Relaxed crystal structures

GaPSe2S2 (P222), relaxed in optB86b-vdW:
{"group": "P222", "cell": {"a": 5.832, "b": 6.077, "c": 8.966}, "sites": [["Ga", "1a", 0, 0, 0], ["Ga", "1f", 0.5, 0, 0.5], ["P", "1b", 0.5, 0, 0], ["P", "1h", 0.5, 0.5, 0.5], ["Se", "4u", 0.2712, 0.2728, 0.3694], ["S", "4u", 0.2765, 0.1986, 0.8771]]}

GaSI (Pca21), relaxed in optB86b-vdW:
{"group": "Pca2_1", "cell": {"a": 6.444, "b": 9.236, "c": 6.1}, "sites": [["Ga", "4a", 0.0877, 0.1112, 0], ["S", "4a", 0.0653, 0.1031, 0.3845], ["I", "4a", 0.0334, 0.6451, 0.3731]]}

GaSI (Pnnm), relaxed in optB86b-vdW:
{"group": "Pnnm", "cell": {"a": 5.116, "b": 19, "c": 3.833}, "sites": [["Ga", "4g", 0.0514, 0.3034, 0], ["S", "4g", 0.2789, 0.1979, 0], ["I", "4g", 0.2805, 0.4198, 0]]}

GaOF (P41212), relaxed in optB86b-vdW:
{"group": "P4_12_12", "cell": {"a": 4.907, "c": 5.678}, "sites": [["Ga", "4a", 0.0634, 0.0634, 0], ["O", "4a", 0.333, 0.333, 0], ["F", "4a", 0.6917, 0.6917, 0]]}

GaOF (Pnma), relaxed in optB86b-vdW:
{"group": "Pbnm", "cell": {"a": 4.882, "b": 9.243, "c": 3.083}, "sites": [["Ga", "4c", 0.0124, 0.8396, 0.25], ["O", "4c", 0.8072, 0.2267, 0.25], ["F", "4c", 0.1935, 0.0324, 0.25]]}

GaTeCl (Pnnm), relaxed in optB86b-vdW:
{"group": "Pnnm", "cell": {"a": 5.862, "b": 14.331, "c": 4.115}, "sites": [["Ga", "4g", 0.0063, 0.1883, 0], ["Te", "4g", 0.2309, 0.3492, 0], ["Cl", "4g", 0.2603, 0.0735, 0]]}

AuGaI4 (I-4), relaxed in optB86b-vdW:
{"group": "I-4", "cell": {"a": 6.178, "c": 11.716}, "sites": [["Au", "2a", 0, 0, 0], ["Ga", "2c", 0, 0.5, 0.25], ["I", "8g", 0.2265, 0.2334, 0.3733]]}

AuGaI4 (P2/c), relaxed in optB86b-vdW:
{"group": "P2/c", "cell": {"a": 5.901, "b": 6.159, "c": 13.064, "beta": 86.39}, "sites": [["Au", "2a", 0, 0, 0], ["Ga", "2e", 0, 0.3213, 0.25], ["I", "4g", 0.2807, 0.0491, 0.1429], ["I", "4g", 0.2335, 0.5313, 0.373]]}
